Relaxed structures: P63/mmc Ru(10-10) on Pnma MgB4(001)

2 cells of Ru(10-10) on 1 of MgB4(001), with [0001] along [010]; the film is strained by +2.6% and +1.3% in the plane and −1.0% along its normal. The learned potential PET-MAD placed the film on the substrate, for up to three pairs of terminations. DFT then relaxed up to 6 Å on each side of the interface, with the rest of the substrate held and the rest of the film rigid, and the same atoms of each slab alone.

The interface (B48Mg12Ru20), relaxed in r2SCAN+rVV10:
80
Lattice="4.3772 0 0 0 5.4674 0 0 0 46.08" pbc="T T F"
B 2.485 3.407 6.863
B 4.073 3.407 6.855
Mg 3.288 0.262 7.144
B 1.09 4.269 7.32
B 1.089 2.529 7.393
B 1.09 1.495 8.752
B 1.091 5.174 8.813
Mg 3.295 2.933 8.997
B 2.442 0.696 9.443
B 4.118 0.695 9.444
B 0.257 4.727 10.385
B 1.931 4.728 10.385
Mg 1.101 2.452 10.933
B 3.281 0.293 11.018
B 3.282 3.953 11.077
B 3.283 1.206 12.505
B 3.283 3.02 12.539
Mg 1.094 5.224 12.605
B 0.254 2.004 13.168
B 1.934 2.004 13.168
B 2.443 3.464 14.095
B 4.123 3.464 14.095
Mg 3.283 0.244 14.657
B 1.094 2.448 14.723
B 1.094 4.261 14.758
B 1.094 1.527 16.201
B 1.094 5.181 16.236
Mg 3.283 2.977 16.302
B 2.443 0.73 16.864
B 4.123 0.73 16.864
B 0.254 4.737 17.791
B 1.934 4.737 17.791
B 3.283 0.286 18.42
Mg 1.094 2.49 18.354
B 3.283 3.94 18.454
B 3.283 1.206 19.898
B 3.283 3.02 19.932
Mg 1.094 5.224 19.999
B 0.254 2.004 20.561
B 1.934 2.004 20.561
B 2.443 3.464 21.488
B 4.123 3.464 21.488
Mg 3.283 0.244 22.05
B 1.094 2.448 22.117
B 1.094 4.261 22.151
B 1.095 1.534 23.598
B 1.095 5.186 23.631
Mg 3.284 2.974 23.703
B 2.445 0.729 24.245
B 4.122 0.729 24.245
B 0.263 4.748 25.208
B 1.928 4.747 25.206
B 3.284 0.285 25.792
Mg 1.095 2.416 25.81
B 3.284 3.952 25.824
B 3.286 1.231 27.213
B 3.286 2.999 27.226
Mg 1.116 5.034 27.614
B 0.205 2.11 28.081
B 1.99 2.11 28.081
Ru 3.288 0.767 29.347
Ru 3.287 3.454 29.345
Ru 1.098 2.113 30.134
Ru 1.098 4.838 30.229
Ru 3.287 2.11 31.687
Ru 3.287 4.846 31.69
Ru 1.098 0.739 32.41
Ru 1.098 3.48 32.413
Ru 3.287 0.746 33.989
Ru 3.287 3.474 33.991
Ru 1.098 2.111 34.724
Ru 1.098 4.844 34.724
Ru 3.286 2.109 36.311
Ru 3.286 4.842 36.311
Ru 1.102 0.741 37.065
Ru 1.102 3.475 37.065
Ru 3.288 0.741 38.581
Ru 3.288 3.475 38.581
Ru 1.094 2.108 39.21
Ru 1.094 4.841 39.21

The strained slab of P63/mmc Ru(10-10) alone (Ru20), relaxed in r2SCAN+rVV10:
20
Lattice="4.3772 0 0 0 5.4674 0 0 0 23.04" pbc="T T F"
Ru 3.291 0.736 6.662
Ru 3.29 3.47 6.662
Ru 1.104 2.103 7.3
Ru 1.104 4.837 7.3
Ru 3.293 2.103 8.838
Ru 3.293 4.837 8.838
Ru 1.103 0.736 9.563
Ru 1.103 3.47 9.563
Ru 3.292 0.736 11.159
Ru 3.292 3.47 11.159
Ru 1.103 2.104 11.881
Ru 1.103 4.838 11.881
Ru 3.291 2.102 13.468
Ru 3.291 4.835 13.468
Ru 1.107 0.734 14.223
Ru 1.107 3.468 14.223
Ru 3.293 0.734 15.738
Ru 3.293 3.468 15.738
Ru 1.099 2.101 16.367
Ru 1.099 4.835 16.367

The interface (B48Mg12Ru20), relaxed in r2SCAN+rVV10:
80
Lattice="4.3772 0 0 0 5.4674 0 0 0 46.08" pbc="T T F"
Mg 1.083 5.264 6.911
B 3.279 1.112 6.99
B 3.281 2.818 7.202
B 0.272 1.961 7.57
B 1.909 1.961 7.569
B 2.429 3.457 8.521
B 4.131 3.457 8.521
Mg 3.282 0.227 9.092
B 1.091 2.44 9.181
B 1.091 4.262 9.178
B 1.091 1.515 10.632
Mg 3.286 2.982 10.748
B 1.092 5.162 10.67
B 2.442 0.724 11.301
B 4.119 0.723 11.301
B 0.254 4.737 12.233
B 1.934 4.737 12.233
Mg 1.094 2.49 12.795
B 3.283 0.286 12.861
B 3.283 3.94 12.896
B 3.283 1.206 14.339
B 3.283 3.02 14.373
Mg 1.094 5.224 14.44
B 0.254 2.004 15.002
B 1.934 2.004 15.002
B 2.443 3.464 15.929
B 4.123 3.464 15.929
Mg 3.283 0.244 16.492
B 1.094 2.448 16.558
B 1.094 4.261 16.592
B 1.094 1.527 18.036
Mg 3.283 2.977 18.136
B 1.094 5.181 18.07
B 2.443 0.73 18.699
B 4.123 0.73 18.699
B 0.254 4.737 19.626
B 1.934 4.737 19.626
Mg 1.094 2.49 20.188
B 3.283 0.286 20.254
B 3.283 3.94 20.289
B 3.283 1.206 21.732
B 3.283 3.02 21.767
Mg 1.094 5.224 21.833
B 0.254 2.004 22.395
B 1.934 2.004 22.395
B 2.449 3.442 23.348
B 4.123 3.454 23.323
Mg 3.276 0.238 23.889
B 1.095 2.432 23.949
B 1.091 4.242 24.002
B 1.07 1.525 25.42
B 1.078 5.165 25.48
Mg 3.446 2.983 25.584
B 2.419 0.717 26.069
B 4.106 0.715 26.067
B 0.228 4.766 27.086
B 1.899 4.754 27.053
B 3.239 0.384 27.6
Mg 1.34 2.329 27.671
B 3.238 3.918 27.707
Ru 3.698 2.316 29.353
Ru 3.991 5.057 29.433
Ru 1.65 0.947 30.166
Ru 1.656 3.682 30.166
Ru 3.845 0.93 31.671
Ru 3.846 3.657 31.665
Ru 1.641 2.3 32.372
Ru 1.677 5.029 32.401
Ru 3.852 2.304 33.977
Ru 3.848 5.035 33.974
Ru 1.66 0.935 34.707
Ru 1.66 3.669 34.707
Ru 3.848 0.933 36.294
Ru 3.848 3.667 36.294
Ru 1.664 2.3 37.048
Ru 1.664 5.033 37.048
Ru 3.85 2.299 38.564
Ru 3.85 5.033 38.564
Ru 1.656 0.932 39.193
Ru 1.656 3.666 39.193
